Relaxed structures from a DFT study of the Si-terminated fluorite CoSi2(111) / one sheet of h-BN / Si-terminated fluorite CoSi2(111) junction

They can include metastable forms and reference structures, such as a clean host or a free molecule. Learned potentials proposed many of the starting structures, and made any amorphous part.

The stack (9 B, 32 Co, 9 N and 64 Si atoms), relaxed in r2SCAN+rVV10 under constraints:
114
Lattice="7.5039 0 0 -3.7519 6.4986 0 0 0 42" pbc="T T F"
Si 1.876 1.083 6.5
Si 5.628 1.083 6.5
Si 0 4.332 6.5
Si 3.752 4.332 6.5
Co 0 0 7.267
Co 3.752 0 7.267
Co -1.876 3.249 7.267
Co 1.876 3.249 7.267
Si 0 2.166 8.033
Si 3.752 2.166 8.033
Si -1.876 5.415 8.033
Si 1.876 5.415 8.033
Si 0 0 9.565
Si 3.752 0 9.565
Si -1.876 3.249 9.565
Si 1.876 3.249 9.565
Co 0 2.166 10.332
Co 3.752 2.166 10.332
Co -1.876 5.415 10.332
Co 1.876 5.415 10.332
Si 1.876 1.083 11.098
Si 5.628 1.083 11.098
Si 0 4.332 11.098
Si 3.752 4.332 11.098
Si 0 2.149 12.641
Si 3.752 2.149 12.64
Si -1.876 5.398 12.641
Si 1.875 5.398 12.641
Co 1.877 1.068 13.388
Co 5.627 1.068 13.388
Co 0 4.317 13.389
Co 3.752 4.316 13.388
Si 1.875 3.235 14.163
Si 5.628 3.235 14.162
Si 0 6.484 14.163
Si 3.752 6.484 14.156
Si 1.876 1.062 15.687
Si 5.626 1.062 15.687
Si -0.001 4.311 15.687
Si 3.751 4.309 15.687
Co 1.875 3.229 16.449
Co 5.628 3.229 16.448
Co -0.001 6.477 16.45
Co 3.751 6.478 16.436
Si -0.001 2.145 17.096
Si 3.751 2.15 17.102
Si -1.881 5.402 17.097
Si 1.879 5.402 17.096
B 3.864 0.718 20.447
N 2.613 1.439 20.438
N 5.115 1.439 20.429
B 2.614 2.884 20.432
B 5.114 2.884 20.42
N 3.864 3.605 20.395
B 3.864 5.047 20.427
N -2.389 5.771 20.443
B 1.363 0.717 20.456
B 6.364 0.717 20.453
N 0.112 1.439 20.469
B 0.112 2.885 20.479
N -1.139 3.605 20.463
N 1.363 3.605 20.482
B -1.139 5.047 20.468
B 1.363 5.047 20.479
N 0.112 5.771 20.493
N 2.613 5.77 20.452
Si 1.836 2.58 23.803
Si 5.593 2.578 23.807
Si -0.036 5.828 23.802
Si 3.713 5.831 23.802
Co 3.715 3.658 24.449
Co 1.838 0.408 24.454
Co 5.59 0.409 24.46
Co -0.038 3.658 24.461
Si -0.037 1.49 25.216
Si 3.714 1.491 25.214
Si -1.914 4.74 25.214
Si 1.839 4.74 25.214
Si 1.839 0.414 26.739
Si 5.59 0.414 26.742
Si -0.037 3.664 26.743
Si 3.715 3.663 26.737
Co -0.037 1.496 27.514
Co 3.714 1.497 27.513
Co -1.914 4.746 27.513
Co 1.839 4.745 27.513
Si 1.839 2.578 28.261
Si 5.59 2.578 28.261
Si -0.037 5.827 28.26
Si 3.715 5.827 28.261
Si -0.037 1.511 29.803
Si 3.715 1.511 29.803
Si -1.913 4.76 29.803
Si 1.839 4.76 29.803
Co 1.839 2.594 30.57
Co 5.591 2.594 30.57
Co -0.037 5.843 30.57
Co 3.715 5.843 30.57
Si 1.839 0.428 31.336
Si 5.591 0.428 31.336
Si -0.037 3.677 31.336
Si 3.715 3.677 31.336
Si 1.839 2.594 32.868
Si 5.591 2.594 32.868
Si -0.037 5.843 32.868
Si 3.715 5.843 32.868
Co 1.839 0.428 33.635
Co 5.591 0.428 33.635
Co -0.037 3.677 33.635
Co 3.715 3.677 33.635
Si -0.037 1.511 34.401
Si 3.715 1.511 34.401
Si -1.913 4.76 34.401
Si 1.839 4.76 34.401

The stack (9 B, 32 Co, 9 N and 64 Si atoms), relaxed in r2SCAN+rVV10 under constraints:
114
Lattice="7.5039 0 0 -3.7519 6.4986 0 0 0 42" pbc="T T F"
Si 2.283 0.828 6.5
Si 6.035 0.828 6.5
Si 0.407 4.077 6.5
Si 4.159 4.077 6.5
Co -1.469 2.994 7.267
Co 2.283 2.994 7.267
Co -3.345 6.244 7.267
Co 0.407 6.244 7.267
Si 0.407 1.911 8.033
Si 4.159 1.911 8.033
Si -1.469 5.16 8.033
Si 2.283 5.16 8.033
Si -1.469 2.994 9.565
Si 2.283 2.994 9.565
Si -3.345 6.244 9.565
Si 0.407 6.244 9.565
Co 0.407 1.911 10.332
Co 4.159 1.911 10.332
Co -1.469 5.16 10.332
Co 2.283 5.16 10.332
Si 2.283 0.828 11.098
Si 6.035 0.828 11.098
Si 0.407 4.077 11.098
Si 4.159 4.077 11.098
Si 0.407 1.894 12.641
Si 4.159 1.893 12.64
Si -1.469 5.142 12.641
Si 2.282 5.142 12.641
Co 2.284 0.813 13.387
Co 6.033 0.813 13.388
Co 0.406 4.061 13.389
Co 4.158 4.06 13.388
Si -1.469 2.979 14.163
Si 2.282 2.979 14.163
Si -3.345 6.228 14.155
Si 0.406 6.228 14.162
Si 2.284 0.805 15.686
Si 6.032 0.805 15.687
Si 0.406 4.053 15.687
Si 4.158 4.051 15.687
Co 2.281 2.971 16.448
Co -3.346 6.22 16.434
Co 0.406 6.22 16.448
Co -1.47 2.971 16.45
Si 0.406 1.888 17.093
Si 4.158 1.892 17.102
Si -1.474 5.145 17.096
Si 2.286 5.144 17.098
B 1.472 0.289 20.432
B 3.975 0.287 20.448
B 6.476 0.29 20.417
N 0.223 1.011 20.416
N 2.724 1.01 20.438
N 5.226 1.011 20.425
B 3.975 4.622 20.442
N 2.724 5.343 20.424
B 0.221 2.455 20.463
B 2.722 2.454 20.451
B 5.228 2.454 20.451
N -1.028 3.176 20.484
N 1.473 3.177 20.477
N 3.975 3.177 20.454
B -1.027 4.62 20.485
B 1.472 4.621 20.47
N -2.279 5.343 20.45
N 0.223 5.343 20.488
Si 2.388 0.131 23.805
Si 6.135 0.129 23.81
Si 0.512 3.381 23.807
Si 4.259 3.378 23.805
Co 0.509 1.208 24.453
Co 4.262 1.209 24.461
Co -1.367 4.458 24.457
Co 2.386 4.459 24.461
Si 2.385 2.291 25.216
Si 6.138 2.291 25.216
Si 0.509 5.54 25.218
Si 4.262 5.54 25.217
Si 0.509 1.214 26.74
Si 4.262 1.214 26.744
Si -1.366 4.463 26.742
Si 2.386 4.464 26.744
Co 2.385 2.296 27.515
Co 6.138 2.296 27.515
Co 0.509 5.545 27.516
Co 4.262 5.546 27.515
Si 2.385 0.128 28.263
Si 6.138 0.128 28.263
Si 0.51 3.377 28.263
Si 4.262 3.377 28.262
Si 2.386 2.309 29.805
Si 6.138 2.309 29.805
Si 0.51 5.558 29.805
Si 4.262 5.558 29.805
Co 2.386 0.143 30.572
Co 6.138 0.143 30.572
Co 0.51 3.392 30.572
Co 4.262 3.392 30.572
Si 0.51 1.226 31.338
Si 4.262 1.226 31.338
Si -1.366 4.475 31.338
Si 2.386 4.475 31.338
Si 2.386 0.143 32.87
Si 6.138 0.143 32.87
Si 0.51 3.392 32.87
Si 4.262 3.392 32.87
Co 0.51 1.226 33.637
Co 4.262 1.226 33.637
Co -1.366 4.475 33.637
Co 2.386 4.475 33.637
Si 2.386 2.309 34.403
Si 6.138 2.309 34.403
Si 0.51 5.558 34.403
Si 4.262 5.558 34.403

The stack (9 B, 32 Co, 9 N and 64 Si atoms), relaxed in r2SCAN+rVV10 under constraints:
114
Lattice="7.5039 0 0 -3.7519 6.4986 0 0 0 42" pbc="T T F"
Si 1.436 1.355 6.5
Si 5.188 1.355 6.5
Si -0.44 4.604 6.5
Si 3.312 4.604 6.5
Co 3.312 0.272 7.267
Co 7.064 0.272 7.267
Co 1.436 3.521 7.267
Co 5.188 3.521 7.267
Si -0.44 2.438 8.033
Si 3.312 2.438 8.033
Si -2.316 5.688 8.033
Si 1.436 5.688 8.033
Si 3.312 0.272 9.565
Si 7.064 0.272 9.565
Si 1.436 3.521 9.565
Si 5.188 3.521 9.565
Co -0.44 2.438 10.332
Co 3.312 2.438 10.332
Co -2.316 5.688 10.332
Co 1.436 5.688 10.332
Si 1.436 1.355 11.098
Si 5.188 1.355 11.098
Si -0.44 4.604 11.098
Si 3.312 4.604 11.098
Si -0.44 2.422 12.641
Si 3.312 2.422 12.64
Si -2.316 5.671 12.641
Si 1.436 5.671 12.641
Co 1.437 1.341 13.388
Co 5.188 1.341 13.388
Co -0.44 4.59 13.388
Co 3.312 4.589 13.389
Si 3.312 0.258 14.162
Si 7.064 0.258 14.159
Si 1.436 3.507 14.163
Si 5.189 3.507 14.162
Si 1.437 1.334 15.687
Si 5.187 1.334 15.686
Si -0.44 4.584 15.687
Si 3.312 4.583 15.688
Co 3.312 0.252 16.447
Co 7.064 0.252 16.441
Co 1.436 3.501 16.448
Co 5.189 3.501 16.447
Si -0.44 2.421 17.094
Si 3.313 2.424 17.1
Si -2.319 5.672 17.099
Si 1.44 5.673 17.099
B 0.863 0.504 20.449
B 3.364 0.503 20.406
B 5.863 0.504 20.446
N 2.113 1.225 20.413
N 4.614 1.225 20.407
B 2.113 2.668 20.444
B 4.614 2.668 20.44
N 3.363 3.39 20.437
N -0.388 5.557 20.439
N -0.389 1.225 20.477
B -0.388 2.669 20.491
N -1.64 3.391 20.488
N 0.863 3.391 20.494
B -1.638 4.835 20.462
B 0.861 4.835 20.464
B 3.363 4.834 20.456
N -2.889 5.557 20.453
N 2.112 5.557 20.453
Si 3.33 0.242 23.808
Si 7.083 0.247 23.798
Si 1.45 3.494 23.801
Si 5.211 3.494 23.801
Co 3.331 4.572 24.45
Co 1.455 1.323 24.454
Co 5.206 1.323 24.453
Co -0.421 4.573 24.462
Si -0.421 2.404 25.212
Si 3.331 2.406 25.213
Si -2.299 5.654 25.214
Si 1.456 5.654 25.213
Si 1.455 1.329 26.738
Si 5.206 1.329 26.738
Si -0.421 4.579 26.743
Si 3.331 4.578 26.736
Co -0.421 2.411 27.512
Co 3.331 2.412 27.512
Co -2.298 5.661 27.512
Co 1.456 5.661 27.512
Si 3.331 0.244 28.259
Si 7.083 0.243 28.26
Si 1.455 3.493 28.259
Si 5.206 3.493 28.259
Si -0.421 2.426 29.802
Si 3.331 2.426 29.802
Si -2.297 5.675 29.802
Si 1.455 5.675 29.802
Co 3.331 0.26 30.568
Co 7.083 0.26 30.568
Co 1.455 3.509 30.568
Co 5.207 3.509 30.568
Si 1.455 1.343 31.335
Si 5.207 1.343 31.335
Si -0.421 4.592 31.335
Si 3.331 4.592 31.335
Si 3.331 0.26 32.867
Si 7.083 0.26 32.867
Si 1.455 3.509 32.867
Si 5.207 3.509 32.867
Co 1.455 1.343 33.633
Co 5.207 1.343 33.633
Co -0.421 4.592 33.633
Co 3.331 4.592 33.633
Si -0.421 2.426 34.4
Si 3.331 2.426 34.4
Si -2.297 5.675 34.4
Si 1.455 5.675 34.4

One of the parted halves (9 B, 16 Co, 9 N and 32 Si atoms), relaxed in r2SCAN+rVV10 with the first 24 atoms held:
66
Lattice="7.5039 0 0 -3.7519 6.4986 0 0 0 42" pbc="T T F"
Si 1.436 1.355 6.5
Si 5.188 1.355 6.5
Si -0.44 4.604 6.5
Si 3.312 4.604 6.5
Co 3.312 0.272 7.267
Co 7.064 0.272 7.267
Co 1.436 3.521 7.267
Co 5.188 3.521 7.267
Si -0.44 2.438 8.033
Si 3.312 2.438 8.033
Si -2.316 5.688 8.033
Si 1.436 5.688 8.033
Si 3.312 0.272 9.565
Si 7.064 0.272 9.565
Si 1.436 3.521 9.565
Si 5.188 3.521 9.565
Co -0.44 2.438 10.332
Co 3.312 2.438 10.332
Co -2.316 5.688 10.332
Co 1.436 5.688 10.332
Si 1.436 1.355 11.098
Si 5.188 1.355 11.098
Si -0.44 4.604 11.098
Si 3.312 4.604 11.098
Si -0.439 2.422 12.641
Si 3.313 2.422 12.641
Si -2.315 5.671 12.642
Si 1.436 5.671 12.642
Co 1.437 1.341 13.389
Co 5.188 1.341 13.389
Co -0.439 4.59 13.39
Co 3.313 4.589 13.389
Si 3.313 0.258 14.165
Si 7.064 0.258 14.159
Si 1.436 3.508 14.165
Si 5.189 3.508 14.165
Si 1.438 1.335 15.689
Si 5.188 1.335 15.688
Si -0.439 4.583 15.689
Si 3.313 4.582 15.688
Co 7.065 0.252 16.44
Co 3.313 0.252 16.45
Co 1.437 3.502 16.452
Co 5.189 3.502 16.451
Si -0.439 2.419 17.103
Si 3.313 2.422 17.108
Si -2.318 5.675 17.104
Si 1.44 5.674 17.1
B 1.085 1.031 20.5
B 3.586 1.029 20.506
B 6.086 1.03 20.503
N -0.166 1.753 20.507
N 2.335 1.753 20.503
N 4.837 1.753 20.498
B -0.166 3.199 20.524
B 2.334 3.198 20.51
B 4.837 3.197 20.499
N -1.417 3.919 20.526
N 1.084 3.919 20.544
N 3.585 3.919 20.502
B -1.415 5.362 20.52
B 1.083 5.362 20.534
B 3.585 5.362 20.503
N -2.667 6.085 20.502
N -0.166 6.085 20.538
N 2.335 6.085 20.519

One of the parted halves (16 Co and 32 Si atoms), relaxed in r2SCAN+rVV10 with the first 24 atoms held:
48
Lattice="7.5039 0 0 -3.7519 6.4986 0 0 0 42" pbc="T T F"
Si -0.421 2.426 29.802
Si 3.331 2.426 29.802
Si -2.297 5.675 29.802
Si 1.455 5.675 29.802
Co 3.331 0.26 30.568
Co 7.083 0.26 30.568
Co 1.455 3.509 30.568
Co 5.207 3.509 30.568
Si 1.455 1.343 31.335
Si 5.207 1.343 31.335
Si -0.421 4.592 31.335
Si 3.331 4.592 31.335
Si 3.331 0.26 32.867
Si 7.083 0.26 32.867
Si 1.455 3.509 32.867
Si 5.207 3.509 32.867
Co 1.455 1.343 33.633
Co 5.207 1.343 33.633
Co -0.421 4.592 33.633
Co 3.331 4.592 33.633
Si -0.421 2.426 34.4
Si 3.331 2.426 34.4
Si -2.297 5.675 34.4
Si 1.455 5.675 34.4
Si 3.331 0.245 23.795
Si 7.082 0.245 23.794
Si 1.454 3.494 23.793
Si 5.206 3.494 23.794
Co 1.454 1.323 24.453
Co 5.206 1.323 24.454
Co -0.422 4.572 24.453
Co 3.33 4.572 24.453
Si -0.421 2.405 25.213
Si 3.33 2.405 25.213
Si -2.298 5.654 25.213
Si 1.454 5.654 25.213
Si 1.454 1.33 26.737
Si 5.207 1.33 26.737
Si -0.422 4.579 26.737
Si 3.331 4.579 26.737
Co -0.421 2.412 27.512
Co 3.33 2.412 27.512
Co -2.297 5.662 27.512
Co 1.455 5.662 27.512
Si 3.331 0.244 28.259
Si 7.083 0.244 28.259
Si 1.455 3.493 28.259
Si 5.207 3.493 28.259
